Relaxed surfaces of Y5In2O2 (Imma)

Miller indices refer to the conventional cell with roughly a = 6.8 Å, b = 18.7 Å, c = 6.8 Å. A slab's termination, or an adsorbate's site, needn't be the most stable one. Unless it was free, the lattice is the bulk crystal's, which may come from another functional.

A (010) slab (8 In, 8 O and 20 Y atoms), relaxed in r2SCAN with the first 18 atoms held:
36
Lattice="6.7344 0 0 0 6.7863 0 0 0 31.8417" pbc="T T F"
Y 1.684 5.09 12.156
Y 5.051 5.09 12.156
O 0 0 12.312
O 3.367 3.393 12.312
Y 1.684 1.697 12.467
Y 5.051 1.697 12.467
In 3.367 0.119 14.625
In 0 3.274 14.625
Y 3.367 3.799 14.868
Y 0 6.38 14.868
O 0 0.217 16.974
Y 1.684 1.697 16.974
Y 5.051 1.697 16.974
O 3.367 3.176 16.974
Y 3.367 3.799 19.079
Y 0 6.38 19.079
In 3.367 0.119 19.322
In 0 3.274 19.322
Y 1.684 5.09 7.569
Y 5.051 5.09 7.569
O 3.367 3.765 7.779
O 0 6.414 7.779
Y 0 0.338 9.762
Y 3.367 3.055 9.762
In 0 3.498 9.973
In 3.367 6.682 9.973
Y 1.684 1.697 21.558
Y 5.051 1.697 21.558
O 3.367 3.42 21.619
O 0 6.76 21.619
Y 1.684 5.09 21.742
Y 5.051 5.09 21.742
In 3.367 0.038 23.851
In 0 3.355 23.851
Y 0 0.058 24.114
Y 3.367 3.335 24.114

A (011) slab (16 In, 16 O and 40 Y atoms), relaxed in r2SCAN:
72
Lattice="10.4776 0 0 -4.3285 12.7544 0 0 0 28.0542" pbc="T T F"
O 8.045 2.73 8.042
Y 6.055 2.061 8.099
Y 3.853 8.415 8.265
In 3.083 11.659 8.646
In 5.215 5.376 8.657
Y 9.316 1.376 9.15
Y 8.229 4.574 9.153
Y 7.218 7.715 9.166
Y 6.099 11.029 9.161
O 4.26 1.451 9.356
O 2.092 7.816 9.392
Y 2.16 0.745 9.764
Y -0.018 7.092 9.762
In 1.016 3.898 10.083
In -1.167 10.272 10.053
Y 5.285 0.011 10.754
Y 4.201 3.207 10.775
Y 1.978 9.562 10.844
O -2.14 6.398 10.895
Y 3.063 6.37 10.861
O -4.302 12.748 10.895
In 5.225 8.885 11.422
In 7.385 2.505 11.531
Y 6.213 5.66 12.025
Y 4.042 12.043 12.027
O 4.117 4.938 12.23
O 1.941 11.34 12.21
Y 0.134 1.844 12.368
Y -0.934 4.989 12.373
Y -2.021 8.223 12.379
Y -3.094 11.383 12.375
In 3.122 1.067 13.125
In 0.949 7.427 13.153
Y 0.276 10.799 13.51
Y 2.488 4.366 13.562
O 0.017 3.555 14.032
O -2.148 9.946 14.022
Y 8.071 2.701 14.544
Y 5.859 9.135 14.492
In 7.398 6.073 14.902
In 5.224 12.433 14.929
Y 0.963 2.117 15.679
Y -0.11 5.277 15.675
Y -1.197 8.511 15.681
Y -2.265 11.656 15.686
O 6.405 2.16 15.844
O 4.229 8.562 15.824
Y 4.304 1.457 16.027
Y 2.134 7.841 16.029
In 0.962 10.996 16.523
In 3.122 4.615 16.632
O 2.172 0.752 17.159
Y 6.369 3.939 17.21
O 0.009 7.102 17.159
Y 5.284 7.13 17.194
Y 7.39 0.735 17.3
Y 4.146 10.294 17.279
In -0.964 3.229 18.002
In -3.147 9.602 17.971
Y 0.038 0 18.29
Y -2.113 6.408 18.292
O 6.254 5.684 18.662
O 4.086 12.05 18.698
Y 2.248 2.471 18.893
Y 1.129 5.785 18.888
Y 0.118 8.926 18.901
Y -0.969 12.125 18.905
In 5.264 1.842 19.408
In 3.132 8.125 19.397
Y 4.494 5.085 19.79
O 0.302 10.77 20.012
Y 2.292 11.439 19.955

A (001) slab (16 In, 16 O and 40 Y atoms), relaxed in r2SCAN:
72
Lattice="6.7344 0 0 0 18.6471 0 0 0 29.6844" pbc="T T F"
Y 0 6.913 7.619
Y 0 2.576 7.898
In 3.367 6.978 8.217
In 3.367 2.41 8.299
O 0 4.735 8.275
O 0 8.862 8.367
Y 1.741 0.029 9.6
Y 4.994 0.029 9.6
Y 1.677 9.146 9.696
Y 5.057 9.146 9.696
Y 1.677 4.814 9.806
Y 5.058 4.814 9.806
Y 3.367 11.736 11.136
In 0 2.231 11.241
Y 3.367 16.161 11.179
O 3.367 4.689 11.285
O 3.367 0.062 11.44
In 0 16.337 11.421
In 0 7.051 11.526
In 0 11.599 11.477
O 3.367 13.943 11.531
O 3.367 9.294 11.579
Y 3.367 2.531 11.726
Y 3.367 6.783 11.994
Y 1.678 13.932 13.036
Y 5.056 13.932 13.036
Y 1.669 18.557 13.063
Y 5.066 18.557 13.063
Y 1.663 9.502 13.204
Y 5.072 9.502 13.204
Y 0 2.636 14.366
O 0 14.003 14.532
Y 0 6.8 14.597
In 3.367 16.373 14.59
O 0 0.041 14.764
In 3.367 11.66 14.785
In 3.367 2.336 14.899
O 0 9.365 14.921
In 3.367 7.05 15.094
Y 0 16.123 15.088
O 0 4.679 15.153
Y 0 11.959 15.318
Y 1.663 0.178 16.481
Y 5.072 0.178 16.481
Y 1.678 4.608 16.648
Y 5.056 4.608 16.648
Y 1.669 9.233 16.622
Y 5.066 9.233 16.622
Y 3.367 16.106 17.691
Y 3.367 11.855 17.959
O 3.367 18.618 18.106
In 0 2.275 18.208
O 3.367 4.619 18.154
O 3.367 9.386 18.244
In 0 16.374 18.158
In 0 7.014 18.263
In 0 11.554 18.443
O 3.367 14.012 18.399
Y 3.367 2.412 18.549
Y 3.367 6.837 18.505
Y 1.677 14.138 19.879
Y 5.058 14.138 19.879
Y 1.677 18.469 19.989
Y 5.057 18.469 19.989
Y 1.741 9.352 20.084
Y 4.994 9.352 20.084
O 0 18.186 21.317
In 3.367 11.733 21.386
O 0 14.059 21.409
In 3.367 16.302 21.467
Y 0 11.899 21.787
Y 0 16.237 22.065

A (121) slab (12 In, 12 O and 30 Y atoms), relaxed in r2SCAN with the first 18 atoms held:
54
Lattice="9.5606 0 0 -0.0367 10.4775 0 0 0 27.2203" pbc="T T F"
Y 7.17 8.158 11.904
Y 4.799 3.058 11.975
O 0 8.297 11.975
O 4.78 8.297 11.975
Y 2.39 8.435 12.046
Y 9.309 0.224 12.887
In 7.104 5.186 12.972
In 2.493 5.11 13.121
Y 5.068 10.441 13.396
O 4.663 2.037 13.966
Y 4.799 7.068 14.031
Y 2.427 1.967 14.102
O 0.19 1.898 14.237
Y 0.018 7.345 14.173
Y 9.309 3.971 14.808
In 2.324 9.303 15.082
In 7.273 9.226 15.232
Y 5.105 3.71 15.317
Y 2.216 10.375 7.595
Y 7.44 0.428 7.824
Y 0.062 5.674 7.772
O 4.394 0.299 7.965
O 0.034 0.323 8.112
Y 4.218 2.374 8.643
In 7.125 7.296 8.794
In 2.329 7.45 8.867
Y 0.451 2.239 9.307
O 9.398 4.402 9.5
Y 7.143 4.065 9.638
Y 4.782 9.487 9.749
Y 9.497 9.196 9.789
O 4.93 4.05 9.96
Y 4.55 6.145 10.592
In 7.094 0.99 10.837
In 2.541 0.904 11.069
Y 0.229 5.913 11.092
O 0.02 5.942 16.154
Y 2.431 5.89 16.19
O 4.829 5.95 16.236
Y 9.435 0.946 16.334
Y 7.192 6.058 16.314
Y 4.872 0.843 16.553
In 2.467 2.868 17.255
In 7.225 2.893 17.408
Y 0.024 8.065 17.448
Y 4.783 8.091 17.451
O 0.033 10.19 18.23
Y 0.066 4.777 18.328
O 5.026 10.133 18.308
Y 4.79 4.874 18.501
Y 2.213 10.303 18.566
Y 7.23 10.245 18.737
In 2.401 7.039 19.136
In 7.221 7.022 19.207
